Relaxed structures from a DFT study of the aqueous equilibrium [Si(C2H3O2)2(OH)2(H2O)] ⇌ [Si(C2H3O2)2(OH)3]⁻ + H⁺; ligand, in any protonation state: acetate

They can include metastable forms and fragments. Learned potentials proposed many of the starting structures.

A dissolved species (4 C, 8 H, 6 O and 1 Si atoms, singlet), relaxed in B3LYP-D4 in a continuum of water:
19
pbc="F F F"
Si -0.919 0.959 0.727
O 1.005 1.36 -1.496
C -0.022 0.787 -1.805
C -0.364 0.262 -3.161
O -0.995 0.565 -0.891
H -1.306 0.72 -3.499
H -0.533 -0.824 -3.093
H 0.443 0.478 -3.871
O -0.432 -1.951 1.033
C 0.456 -1.235 1.457
C 1.735 -1.695 2.076
O 0.35 0.112 1.398
H 1.822 -1.268 3.087
H 1.77 -2.789 2.119
H 2.579 -1.308 1.484
O -0.68 2.531 0.991
O -2.342 0.617 1.402
H 0.099 2.975 0.62
H -2.665 -0.297 1.422

A dissolved species (4 C, 8 H, 6 O and 1 Si atoms, singlet), relaxed in B3LYP-D4 in a continuum of water:
19
pbc="F F F"
Si 0.96 0.539 -0.901
O 1.087 -0.941 -0.16
C 0.966 -1.227 1.157
C 1.141 -2.683 1.447
O 0.736 -0.359 1.974
H 1.048 -2.875 2.521
H 0.381 -3.253 0.889
H 2.127 -3.009 1.082
O -0.44 1.311 -0.46
C -1.703 0.823 -0.48
C -2.708 1.807 0.024
O -1.939 -0.303 -0.869
H -2.456 2.077 1.061
H -2.648 2.728 -0.577
H -3.718 1.384 -0.025
O 2.083 1.6 -0.426
O 1.01 0.124 -2.463
H 3.018 1.454 -0.641
H 1.053 0.805 -3.153

A dissolved species (4 C, 8 H, 6 O and 1 Si atoms, singlet), relaxed in B3LYP-D4 in a continuum of water:
19
pbc="F F F"
Si 0.284 0.606 0.437
O -1.052 0.536 -0.549
C -1.809 1.591 -0.926
C -2.943 1.206 -1.819
O -1.546 2.717 -0.549
H -3.583 0.479 -1.295
H -3.524 2.089 -2.106
H -2.542 0.702 -2.714
O 0.851 -0.947 0.267
C 1.851 -1.504 0.987
C 2.134 -2.917 0.596
O 2.424 -0.873 1.854
H 1.218 -3.516 0.717
H 2.944 -3.33 1.207
H 2.405 -2.948 -0.471
O 1.453 1.574 -0.123
O -0.267 0.937 1.92
H 1.348 2.538 -0.088
H 0.355 1.059 2.655

A dissolved species (4 C, 8 H, 6 O and 1 Si atoms, singlet), relaxed in B3LYP-D4 in a continuum of water:
19
pbc="F F F"
Si -0.679 1.132 0.643
O -0.88 -1.17 -1.227
C -0.809 -0.08 -1.759
C -0.801 0.184 -3.229
O -0.726 1.052 -1.02
H 0.125 0.717 -3.495
H -1.643 0.846 -3.483
H -0.873 -0.756 -3.788
O -0.271 -1.516 2.14
C 0.727 -0.935 1.756
C 2.131 -1.419 1.911
O 0.651 0.257 1.123
H 2.722 -0.656 2.44
H 2.153 -2.369 2.458
H 2.577 -1.543 0.912
O -0.499 2.688 1.017
O -2.023 0.592 1.356
H 0.07 3.275 0.496
H -1.952 -0.299 1.749

A dissolved species (4 C, 10 H, 7 O and 1 Si atoms, singlet), relaxed in B3LYP-D4 in a continuum of water:
22
pbc="F F F"
Si -0.366 0.449 0.001
O -1.312 -0.35 -1.33
C -1.124 -1.435 -2.019
C -2.246 -1.824 -2.931
O -0.079 -2.114 -1.933
H -3.145 -2.016 -2.325
H -2.476 -0.983 -3.602
H -1.988 -2.717 -3.513
O 0.634 1.231 1.304
C 1.729 0.874 1.906
C 2.147 1.736 3.056
O 2.396 -0.12 1.551
H 3.106 1.403 3.468
H 1.367 1.694 3.832
H 2.217 2.782 2.719
O -1.425 -0.066 1.156
O -0.547 1.885 -0.783
O 0.974 -0.555 -0.383
H -2.189 -0.564 0.829
H -0.141 2.647 -0.345
H 1.719 -0.59 0.358
H 0.749 -1.367 -1.015

A dissolved species (4 C, 12 H, 8 O and 1 Si atoms, singlet), relaxed in B3LYP-D4 in a continuum of water:
25
pbc="F F F"
Si -1.054 0.696 -0.224
O -0.701 -0.825 -1.152
C 0.376 -1.274 -1.714
C 0.291 -2.678 -2.236
O 1.422 -0.599 -1.821
H 0.127 -3.362 -1.389
H -0.579 -2.768 -2.904
H 1.209 -2.956 -2.767
O 0.835 1.789 2.226
C 0.9 0.588 1.903
C 1.868 -0.356 2.554
O 0.146 0.053 0.99
H 2.549 -0.753 1.784
H 2.442 0.148 3.34
H 1.316 -1.21 2.974
O -2.371 0.027 0.604
O 0.452 1.531 -0.978
O -1.98 1.389 -1.465
O -1.137 2.325 0.768
H -2.14 -0.54 1.352
H 0.233 2.155 -1.691
H 1.044 0.781 -1.376
H -2.895 1.078 -1.48
H -1.975 2.426 1.251
H -0.377 2.334 1.452

A dissolved species (4 C, 12 H, 8 O and 1 Si atoms, singlet), relaxed in B3LYP-D4 in a continuum of water:
25
pbc="F F F"
Si 0.947 -0.783 0.85
O 0.78 0.929 0.212
C -0.129 1.849 0.339
C 0.002 3.008 -0.604
O -1.05 1.783 1.176
H 1.024 3.414 -0.55
H -0.731 3.79 -0.373
H -0.152 2.643 -1.631
O -0.598 -1.163 -0.029
C -0.959 -1.126 -1.275
C -2.435 -1.256 -1.512
O -0.152 -0.99 -2.214
H -2.813 -2.151 -0.996
H -2.94 -0.383 -1.069
H -2.658 -1.312 -2.584
O 2.394 -0.363 1.633
O 1.87 -1.145 -0.75
O -0.149 -0.27 2.291
O 0.971 -2.393 1.375
H 2.622 0.576 1.601
H 2.652 -0.589 -0.909
H 1.227 -1.055 -1.542
H -0.748 -0.969 2.604
H -0.705 0.547 2.021
H 1.732 -2.589 1.938

A dissolved species (4 C, 12 H, 8 O and 1 Si atoms, singlet), relaxed in B3LYP-D4 in a continuum of water:
25
pbc="F F F"
Si -0.885 0.797 -0.225
O -0.668 -0.749 -1.133
C 0.337 -1.265 -1.773
C 0.148 -2.684 -2.22
O 1.39 -0.639 -2.003
H 0.084 -3.327 -1.327
H -0.806 -2.777 -2.759
H 0.98 -3.012 -2.853
O 0.356 1.458 2.715
C 0.806 0.482 2.082
C 1.815 -0.451 2.683
O 0.444 0.193 0.87
H 2.68 -0.54 2.009
H 2.136 -0.101 3.671
H 1.364 -1.453 2.77
O -2.128 0.155 0.74
O 0.581 1.573 -1.139
O -1.862 1.53 -1.415
O -0.905 2.382 0.775
H -2.204 -0.808 0.705
H 0.297 2.154 -1.866
H 1.113 0.8 -1.556
H -2.794 1.292 -1.328
H -1.783 2.786 0.877
H -0.498 2.204 1.701

A dissolved species (4 C, 8 H, 6 O and 1 Si atoms, singlet), relaxed in B3LYP-D4 in a continuum of water:
19
pbc="F F F"
Si 0.435 -1.29 -0.401
O 2.298 0.896 0.675
C 1.429 0.489 1.423
C 1.169 0.985 2.808
O 0.581 -0.498 1.054
H 1.885 1.77 3.076
H 1.24 0.142 3.513
H 0.139 1.37 2.863
O -0.467 1.406 -1.251
C -1.258 0.507 -1.463
C -2.604 0.65 -2.096
O -0.97 -0.77 -1.121
H -2.799 1.698 -2.352
H -3.371 0.276 -1.401
H -2.646 0.021 -2.999
O 1.751 -1.06 -1.313
O 0.104 -2.849 -0.157
H 0.784 -3.446 0.194
H 2.302 -0.296 -1.053

A dissolved species (4 C, 10 H, 7 O and 1 Si atoms, singlet), relaxed in B3LYP-D4 in a continuum of water:
22
pbc="F F F"
Si 0.354 0.786 -0.889
O -2.271 -0.848 -1.519
C -1.244 -1.477 -1.258
C -1.193 -2.972 -1.166
O -0.084 -0.889 -1.032
H -0.419 -3.355 -1.849
H -2.167 -3.412 -1.409
H -0.896 -3.255 -0.144
O 0.844 0.692 0.723
C 0.117 0.295 1.775
C 0.925 0.182 3.031
O -1.077 0.061 1.687
H 1.421 1.144 3.235
H 1.717 -0.569 2.882
H 0.289 -0.104 3.876
O 1.622 0.658 -1.91
O -1.055 1.506 -1.285
O 0.961 2.821 -0.686
H 2.129 1.463 -2.091
H -1.76 0.832 -1.45
H 0.21 3.428 -0.567
H 1.575 3.011 0.044

A dissolved species with 12 outer waters (4 C, 32 H, 18 O and 1 Si atoms, singlet), relaxed in B3LYP-D4 in a continuum of water:
55
pbc="F F F"
Si 1.027 0.818 0.103
O 3.478 -0.321 -1.293
C 2.397 -0.573 -1.799
C 2.187 -1.392 -3.03
O 1.252 -0.124 -1.262
H 1.649 -0.789 -3.778
H 1.546 -2.252 -2.782
H 3.147 -1.735 -3.434
O 1.384 -1.988 1.28
C 1.999 -1.08 1.811
C 2.897 -1.227 2.996
O 1.928 0.184 1.361
H 2.54 -0.57 3.804
H 2.922 -2.269 3.335
H 3.909 -0.89 2.723
O 1.522 2.325 -0.088
O -0.548 0.763 0.415
H 2.481 2.663 0.073
H -1.148 0.072 -0.035
O -2.072 -1.038 -0.628
H -2.523 -1.368 0.195
H -1.433 -1.766 -0.846
O -5.726 -1.291 1.848
H -6.284 -2.078 1.937
H -5.946 -0.919 0.955
O -1.376 -0.157 2.976
H -1.071 0.285 2.156
H -1.767 0.549 3.512
O -6.243 -0.166 -0.591
H -7.031 -0.531 -1.022
H -5.506 -0.308 -1.238
O -1.998 -4.341 0.977
H -2.414 -3.52 1.337
H -1.583 -4.771 1.739
O 3.049 5.764 -0.724
H 2.123 5.472 -0.91
H 3.419 5.994 -1.59
O 3.845 3.311 0.252
H 4.444 2.851 -0.386
H 3.689 4.214 -0.119
O -4.159 -0.563 -2.324
H -3.957 0.235 -2.835
H -3.357 -0.724 -1.766
O 5.311 1.832 -1.543
H 6.19 1.554 -1.242
H 4.764 1.023 -1.508
O -0.275 -3.081 -0.788
H -0.818 -3.63 -0.173
H 0.377 -2.65 -0.202
O -3.08 -1.934 1.72
H -2.569 -1.31 2.288
H -4.039 -1.71 1.822
O 0.504 4.719 -1.016
H 0.2 4.628 -1.932
H 0.746 3.808 -0.734

A dissolved species with 12 outer waters (4 C, 34 H, 19 O and 1 Si atoms, singlet), relaxed in B3LYP-D4 in a continuum of water:
58
pbc="F F F"
Si 0.012 0.085 -0.063
O -0.231 -2.034 2.145
C 0.502 -1.082 2.376
C 1.176 -0.842 3.693
O 0.776 -0.158 1.459
H 0.866 0.139 4.086
H 2.266 -0.804 3.543
H 0.922 -1.634 4.405
O -3.025 -1.023 -0.08
C -2.721 -0.196 0.799
C -3.699 0.243 1.848
O -1.544 0.353 0.87
H -3.247 0.129 2.844
H -4.629 -0.333 1.78
H -3.913 1.314 1.706
O -0.011 1.667 -0.499
O -0.604 -1.111 -1.005
O 1.656 -0.255 -0.807
H 0.706 2.059 -1.061
H -1.572 -1.257 -0.84
H 2.438 0.377 -0.597
H 1.749 -0.527 -1.775
O 1.668 1.52 -4.401
H 0.79 1.58 -4.807
H 1.746 0.586 -4.091
O 0.448 -5.026 -1.751
H -0.006 -4.755 -0.911
H 1.373 -5.174 -1.502
O 2.696 1.94 2.147
H 2.132 2.748 2.233
H 2.053 1.215 2.043
O 3.528 1.453 -0.391
H 3.107 2.123 -0.975
H 3.321 1.748 0.534
O -0.002 -2.706 -3.171
H 0.219 -3.569 -2.746
H -0.283 -2.146 -2.412
O 1.842 2.856 -2.059
H 1.775 2.438 -2.959
H 1.715 3.807 -2.19
O 2.006 -0.978 -3.302
H 1.337 -1.718 -3.389
H 2.879 -1.379 -3.434
O 1.011 4.084 2.421
H 1.013 4.643 1.63
H 0.121 3.647 2.421
O -0.887 -4.286 0.508
H -0.595 -3.468 0.954
H -1.848 -4.145 0.344
O -3.594 -3.743 0.157
H -3.949 -4.032 -0.698
H -3.532 -2.766 0.084
O -2.133 3.387 -0.24
H -1.862 4.235 -0.621
H -1.38 2.773 -0.415
O -1.444 2.863 2.406
H -1.341 1.918 2.193
H -1.799 3.22 1.56

A dissolved species (4 C, 9 H, 7 O and 1 Si atoms, charge -1, singlet), relaxed in B3LYP-D4 in a continuum of water:
21
pbc="F F F"
Si 0.145 0.05 0.06
O -0.938 -0.392 1.531
C -2.132 -0.04 1.891
C -2.614 -0.658 3.178
O -2.84 0.755 1.245
H -2.506 -1.752 3.126
H -1.976 -0.304 4.004
H -3.658 -0.389 3.38
O 1.315 0.528 -1.279
C 1.813 -0.105 -2.296
C 2.717 0.723 -3.172
O 1.574 -1.299 -2.549
H 3.523 1.157 -2.561
H 3.142 0.12 -3.983
H 2.14 1.561 -3.594
O -0.905 1.194 -0.516
O 1.345 0.481 1.139
O 0.001 -1.527 -0.425
H 1.077 0.384 2.064
H -1.745 1.217 0.001
H 0.523 -1.705 -1.243

A dissolved species with 12 outer waters (4 C, 33 H, 19 O and 1 Si atoms, charge -1, singlet), relaxed in B3LYP-D4 in a continuum of water:
57
pbc="F F F"
Si -0.314 1.369 0.056
O -1.423 1.021 1.496
C -2.695 0.783 1.545
C -3.214 0.353 2.889
O -3.444 0.891 0.554
H -2.852 -0.669 3.085
H -2.808 1.003 3.678
H -4.31 0.362 2.909
O 0.836 1.816 -1.321
C 1.674 1.136 -2.027
C 2.459 1.928 -3.034
O 1.847 -0.096 -1.89
H 3.149 2.593 -2.489
H 3.033 1.268 -3.694
H 1.782 2.566 -3.619
O -1.492 2.195 -0.782
O 0.713 2.168 1.08
O -0.174 -0.265 -0.178
H 0.653 1.921 2.033
H -2.39 1.934 -0.478
H 0.548 -0.501 -0.805
O 1.811 -1.262 2.778
H 1.008 -1.723 2.453
H 2.341 -1.064 1.967
O -2.26 -3.517 -0.077
H -2.728 -2.738 -0.488
H -2.929 -4.211 0.021
O 3.466 2.15 0.934
H 2.485 2.225 0.873
H 3.64 2.272 1.894
O 3.35 -0.581 0.578
H 2.84 -0.623 -0.252
H 3.473 0.392 0.718
O -3.434 -1.376 -1.221
H -3.414 -0.588 -0.644
H -2.908 -1.13 -2.027
O 0.42 -2.066 -3.354
H 0.293 -2.777 -2.681
H 0.992 -1.407 -2.916
O 3.586 2.406 3.731
H 2.7 1.976 3.812
H 4.201 1.796 4.166
O 1.108 1.21 3.612
H 0.477 1.156 4.344
H 1.315 0.268 3.355
O -2.027 -0.79 -3.475
H -1.834 0.176 -3.521
H -1.144 -1.233 -3.441
O -1.508 1.946 -3.51
H -1.494 2.111 -2.536
H -2.277 2.435 -3.838
O -0.632 -2.128 1.745
H -0.508 -1.424 1.065
H -1.179 -2.792 1.277
O 0.042 -4.042 -1.468
H -0.036 -4.912 -1.888
H -0.814 -3.908 -0.991
